Relaxed crystal structures

MgSiAs2 (Pna21), relaxed in r2SCAN:
{"group": "Pna2_1", "cell": {"a": 6.85, "b": 8.308, "c": 6.607}, "sites": [["Mg", "4a", 0.0907, 0.6203, 0.995], ["Si", "4a", 0.0703, 0.1262, -0.0023], ["As", "4a", 0.0546, 0.1105, 0.3559], ["As", "4a", 0.1008, 0.6423, 0.3907]]}

CdSiAs2 (Pna21), relaxed in r2SCAN:
{"group": "Pna2_1", "cell": {"a": 6.915, "b": 8.293, "c": 6.699}, "sites": [["Cd", "4a", 0.0915, 0.6214, 0.995], ["Si", "4a", 0.0688, 0.1262, -0.0078], ["As", "4a", 0.0556, 0.1089, 0.3465], ["As", "4a", 0.104, 0.6423, 0.389]]}

MgSiAs2 (P41212), relaxed in r2SCAN:
{"group": "P4_12_12", "cell": {"a": 6.794, "c": 8.443}, "sites": [["Mg", "4a", 0.8204, 0.8204, 0], ["Si", "4a", 0.1805, 0.1805, 0], ["As", "8b", 0.3311, 0.2946, 0.7689]]}

Si5As2 (Cmcm), relaxed in r2SCAN:
{"group": "Cmcm", "cell": {"a": 15.58, "b": 10.477, "c": 3.758}, "sites": [["Si", "8g", 0.2526, 0.066, 0.25], ["Si", "8g", 0.3748, 0.1953, 0.25], ["Si", "4c", 0, 0.5671, 0.25], ["As", "8g", 0.1136, 0.1631, 0.25]]}

Mg2Si5As8 (P-4), relaxed in r2SCAN:
{"group": "P-4", "cell": {"a": 5.667, "c": 10.686}, "sites": [["Mg", "2g", 0, 0.5, 0.2185], ["Si", "1d", 0.5, 0.5, 0.5], ["Si", "1b", 0, 0, 0.5], ["Si", "1c", 0.5, 0.5, 0], ["Si", "2g", 0, 0.5, 0.7636], ["As", "4h", 0.26, 0.2122, 0.1025], ["As", "4h", 0.7603, 0.7431, 0.6287]]}

Mg2Si5As8 (P-42m), relaxed in r2SCAN:
{"group": "P-42m", "cell": {"a": 5.444, "c": 11.423}, "sites": [["Mg", "1b", 0.5, 0.5, 0.5], ["Mg", "1c", 0, 0, 0.5], ["Si", "1d", 0.5, 0.5, 0], ["Si", "4m", 0, 0.5, 0.2303], ["As", "4n", 0.2292, 0.2292, 0.1032], ["As", "4n", 0.752, 0.752, 0.6484]]}
